Relaxed crystal structures

Ba2NiIrO6 (R-3m), relaxed in r2SCAN:
{"group": "R-3m", "cell": {"a": 5.722, "c": 28.667}, "sites": [["Ba", "6c", 0, 0, 0.1276], ["Ba", "6c", 0, 0, 0.289], ["Ni", "3a", 0, 0, 0], ["Ni", "3b", 0, 0, 0.5], ["Ir", "6c", 0, 0, 0.4104], ["O", "18h", 0.4859, 0.5141, 0.1208], ["O", "18h", 0.4966, 0.5034, 0.293]]}

KBaNiIrO6 (C2/m), relaxed in r2SCAN:
{"group": "C2/m", "cell": {"a": 9.984, "b": 5.742, "c": 9.874, "beta": 108.5}, "sites": [["K", "4i", 0.1331, 0, 0.4024], ["Ba", "4i", 0.2882, 0, 0.8512], ["Ni", "2a", 0, 0, 0], ["Ni", "2d", 0, 0.5, 0.5], ["Ir", "4i", 0.4021, 0, 0.226], ["O", "4i", 0.2036, 0, 0.1339], ["O", "4i", 0.4051, 0, 0.6374], ["O", "8j", 0.0608, 0.2597, 0.8905], ["O", "8j", 0.1158, 0.2831, 0.6274]]}

RbBaNiIrO6 (R-3m), relaxed in r2SCAN:
{"group": "R-3m", "cell": {"a": 5.812, "c": 28.133}, "sites": [["Rb", "6c", 0, 0, 0.1324], ["Ba", "6c", 0, 0, 0.2852], ["Ni", "3a", 0, 0, 0], ["Ni", "3b", 0, 0, 0.5], ["Ir", "6c", 0, 0, 0.4085], ["O", "18h", 0.1421, 0.8579, 0.4559], ["O", "18h", 0.1595, 0.8405, 0.6284]]}

RbBaNiIrO6 (R-3m), relaxed in r2SCAN+U:
{"group": "R-3m", "cell": {"a": 5.838, "c": 28.126}, "sites": [["Rb", "6c", 0, 0, 0.1327], ["Ba", "6c", 0, 0, 0.2845], ["Ni", "3a", 0, 0, 0], ["Ni", "3b", 0, 0, 0.5], ["Ir", "6c", 0, 0, 0.4083], ["O", "18h", 0.1416, 0.8584, 0.4557], ["O", "18h", 0.1585, 0.8415, 0.6281]]}

LiNi2IrO6 (R3), relaxed in r2SCAN:
{"group": "R3", "cell": {"a": 4.95, "c": 13.364}, "sites": [["Li", "3a", 0, 0, 0.37], ["Ir", "3a", 0, 0, 0.163], ["Ni", "3a", 0, 0, 0.6509], ["Ni", "3a", 0, 0, 0.8462], ["O", "9b", 0.3253, 0.0117, 0.2508], ["O", "9b", 0.6967, 0.9866, 0.759]]}

RbBa3Ni2Ir2O12 (P-6m2), relaxed in r2SCAN:
{"group": "P-6m2", "cell": {"a": 5.765, "c": 18.881}, "sites": [["Ba", "1e", "2/3", "1/3", 0], ["Rb", "2g", 0, 0, 0.117], ["Ba", "2i", "2/3", "1/3", 0.2424], ["Ba", "2h", "1/3", "2/3", 0.3787], ["Ba", "1b", 0, 0, 0.5], ["Ni", "2h", "1/3", "2/3", 0.0638], ["Ir", "2h", "1/3", "2/3", 0.1986], ["Ni", "2g", 0, 0, 0.3104], ["Ir", "2i", "2/3", "1/3", 0.4295], ["O", "3j", 0.1933, 0.8067, 0], ["O", "6n", 0.479, 0.521, 0.1289], ["O", "6n", 0.1734, 0.8266, 0.2552], ["O", "6n", 0.8304, 0.1696, 0.3749], ["O", "3k", 0.5131, 0.4869, 0.5]]}

Rb4Ba6Ni5Ir5O30 (R-3m), relaxed in r2SCAN:
{"group": "R-3m", "cell": {"a": 5.784, "c": 71.522}, "sites": [["Rb", "6c", 0, 0, 0.2858], ["Rb", "6c", 0, 0, 0.1813], ["Ba", "6c", 0, 0, 0.3511], ["Ba", "6c", 0, 0, 0.4135], ["Ba", "6c", 0, 0, 0.1179], ["Ni", "3a", 0, 0, 0], ["Ni", "6c", 0, 0, 0.0334], ["Ni", "6c", 0, 0, 0.2343], ["Ir", "6c", 0, 0, 0.0692], ["Ir", "6c", 0, 0, 0.4621], ["Ir", "3b", 0, 0, 0.5], ["O", "18h", 0.8582, 0.1418, 0.0167], ["O", "18h", 0.1449, 0.8551, 0.0507], ["O", "18h", 0.8404, 0.1596, 0.0838], ["O", "18h", 0.493, 0.507, 0.1143], ["O", "18h", 0.1876, 0.8124, 0.1475]]}

Rb3Ba7Ni5Ir5O30 (R3m), relaxed in r2SCAN:
{"group": "R3m", "cell": {"a": 5.76, "c": 71.544}, "sites": [["Rb", "3a", 0, 0, 0.2858], ["Rb", "3a", 0, 0, 0.7145], ["Rb", "3a", 0, 0, 0.1837], ["Ba", "3a", 0, 0, 0.818], ["Ba", "3a", 0, 0, 0.351], ["Ba", "3a", 0, 0, 0.6486], ["Ba", "3a", 0, 0, 0.4143], ["Ba", "3a", 0, 0, 0.5861], ["Ba", "3a", 0, 0, 0.1172], ["Ba", "3a", 0, 0, 0.8827], ["Ni", "3a", 0, 0, 0.0003], ["Ni", "3a", 0, 0, 0.0337], ["Ni", "3a", 0, 0, 0.9668], ["Ni", "3a", 0, 0, 0.2345], ["Ni", "3a", 0, 0, 0.7658], ["Ir", "3a", 0, 0, 0.0694], ["Ir", "3a", 0, 0, 0.9311], ["Ir", "3a", 0, 0, 0.4635], ["Ir", "3a", 0, 0, 0.5373], ["Ir", "3a", 0, 0, 0.5004], ["O", "9b", 0.8578, 0.1422, 0.0171], ["O", "9b", 0.1424, 0.8576, 0.9836], ["O", "9b", 0.1456, 0.8544, 0.051], ["O", "9b", 0.8545, 0.1455, 0.9496], ["O", "9b", 0.8401, 0.1599, 0.0843], ["O", "9b", 0.16, 0.84, 0.9164], ["O", "9b", 0.4964, 0.5036, 0.1157], ["O", "9b", 0.5074, 0.4926, 0.8857], ["O", "9b", 0.1812, 0.8188, 0.1483], ["O", "9b", 0.8174, 0.1826, 0.8522]]}

Rb3BaNi2Ir2O12 (R3m), relaxed in r2SCAN:
{"group": "R3m", "cell": {"a": 5.83, "c": 27.943}, "sites": [["Rb", "3a", 0, 0, 0.131], ["Rb", "3a", 0, 0, 0.8667], ["Rb", "3a", 0, 0, 0.2799], ["Ba", "3a", 0, 0, 0.7126], ["Ni", "3a", 0, 0, -0.0036], ["Ni", "3a", 0, 0, 0.4971], ["Ir", "3a", 0, 0, 0.4044], ["Ir", "3a", 0, 0, 0.5899], ["O", "9b", 0.1415, 0.8585, 0.4522], ["O", "9b", 0.8613, 0.1387, 0.5408], ["O", "9b", 0.1582, 0.8418, 0.6257], ["O", "9b", 0.8388, 0.1612, 0.3697]]}

CsRbNiIrO6 (R-3m), relaxed in r2SCAN:
{"group": "R-3m", "cell": {"a": 5.984, "c": 27.697}, "sites": [["Cs", "6c", 0, 0, 0.1313], ["Rb", "6c", 0, 0, 0.2814], ["Ni", "3a", 0, 0, 0], ["Ni", "3b", 0, 0, 0.5], ["Ir", "6c", 0, 0, 0.4048], ["O", "18h", 0.134, 0.866, 0.4547], ["O", "18h", 0.1564, 0.8436, 0.6287]]}

Rb6Ba4Ni5Ir5O30 (R-3m), relaxed in r2SCAN:
{"group": "R-3m", "cell": {"a": 5.799, "c": 71.366}, "sites": [["Rb", "6c", 0, 0, 0.2852], ["Rb", "6c", 0, 0, 0.1817], ["Ba", "6c", 0, 0, 0.3513], ["Rb", "6c", 0, 0, 0.4127], ["Ba", "6c", 0, 0, 0.1173], ["Ni", "3a", 0, 0, 0], ["Ni", "6c", 0, 0, 0.0335], ["Ni", "6c", 0, 0, 0.2363], ["Ir", "6c", 0, 0, 0.0695], ["Ir", "6c", 0, 0, 0.4614], ["Ir", "3b", 0, 0, 0.5], ["O", "18h", 0.8582, 0.1418, 0.0167], ["O", "18h", 0.1418, 0.8582, 0.0506], ["O", "18h", 0.8419, 0.1581, 0.0841], ["O", "18h", 0.4967, 0.5033, 0.1154], ["O", "18h", 0.1898, 0.8102, 0.1477]]}

Rb3Ba7Ni5Ir5O30 (P3m1), relaxed in r2SCAN:
{"group": "P3m1", "cell": {"a": 5.756, "c": 23.52}, "sites": [["Rb", "1a", 0, 0, 0.158], ["Rb", "1c", "2/3", "1/3", 0.2401], ["Rb", "1b", "1/3", "2/3", 0.7501], ["Ba", "1a", 0, 0, 0.8362], ["Ba", "1c", "2/3", "1/3", 0.0557], ["Ba", "1b", "1/3", "2/3", 0.9436], ["Ba", "1a", 0, 0, 0.3458], ["Ba", "1a", 0, 0, 0.6473], ["Ba", "1b", "1/3", "2/3", 0.4514], ["Ba", "1c", "2/3", "1/3", 0.5439], ["Ni", "1a", 0, 0, -0.0014], ["Ni", "1b", "1/3", "2/3", 0.1986], ["Ni", "1c", "2/3", "1/3", 0.7966], ["Ni", "1c", "2/3", "1/3", 0.3982], ["Ni", "1b", "1/3", "2/3", 0.5966], ["Ir", "1b", "1/3", "2/3", 0.0892], ["Ir", "1c", "2/3", "1/3", 0.9061], ["Ir", "1b", "1/3", "2/3", 0.3077], ["Ir", "1c", "2/3", "1/3", 0.688], ["Ir", "1a", 0, 0, 0.4973], ["O", "3d", 0.1731, 0.8269, 0.0441], ["O", "3d", 0.8295, 0.1705, 0.9497], ["O", "3d", 0.4768, 0.5232, 0.1456], ["O", "3d", 0.5203, 0.4797, 0.8496], ["O", "3d", 0.1901, 0.8099, 0.2515], ["O", "3d", 0.8128, 0.1872, 0.7444], ["O", "3d", 0.4942, 0.5058, 0.3526], ["O", "3d", 0.5061, 0.4939, 0.6428], ["O", "3d", 0.8404, 0.1596, 0.4495], ["O", "3d", 0.1597, 0.8403, 0.5454]]}

Rb3Ba7Ni5Ir5O30 (R3m), relaxed in r2SCAN:
{"group": "R3m", "cell": {"a": 5.757, "c": 70.261}, "sites": [["Rb", "3a", 0, 0, 0.1528], ["Rb", "3a", 0, 0, 0.8469], ["Rb", "3a", 0, 0, 0.0499], ["Ba", "3a", 0, 0, 0.9505], ["Ba", "3a", 0, 0, 0.353], ["Ba", "3a", 0, 0, 0.6485], ["Ba", "3a", 0, 0, 0.4139], ["Ba", "3a", 0, 0, 0.5854], ["Ba", "3a", 0, 0, 0.7849], ["Ba", "3a", 0, 0, 0.2149], ["Ni", "3a", 0, 0, 0.4998], ["Ni", "3a", 0, 0, 0.0995], ["Ni", "3a", 0, 0, 0.9001], ["Ni", "3a", 0, 0, 0.6971], ["Ni", "3a", 0, 0, 0.3033], ["Ir", "3a", 0, 0, 0.0002], ["Ir", "3a", 0, 0, 0.735], ["Ir", "3a", 0, 0, 0.2652], ["Ir", "3a", 0, 0, 0.4632], ["Ir", "3a", 0, 0, 0.5365], ["O", "9b", 0.837, 0.163, 0.0151], ["O", "9b", 0.1593, 0.8407, 0.9841], ["O", "9b", 0.5185, 0.4815, 0.0508], ["O", "9b", 0.484, 0.516, 0.9494], ["O", "9b", 0.8253, 0.1747, 0.0839], ["O", "9b", 0.1716, 0.8284, 0.9166], ["O", "9b", 0.1729, 0.8271, 0.1151], ["O", "9b", 0.8271, 0.1729, 0.8847], ["O", "9b", 0.4764, 0.5236, 0.1488], ["O", "9b", 0.5234, 0.4766, 0.8509]]}
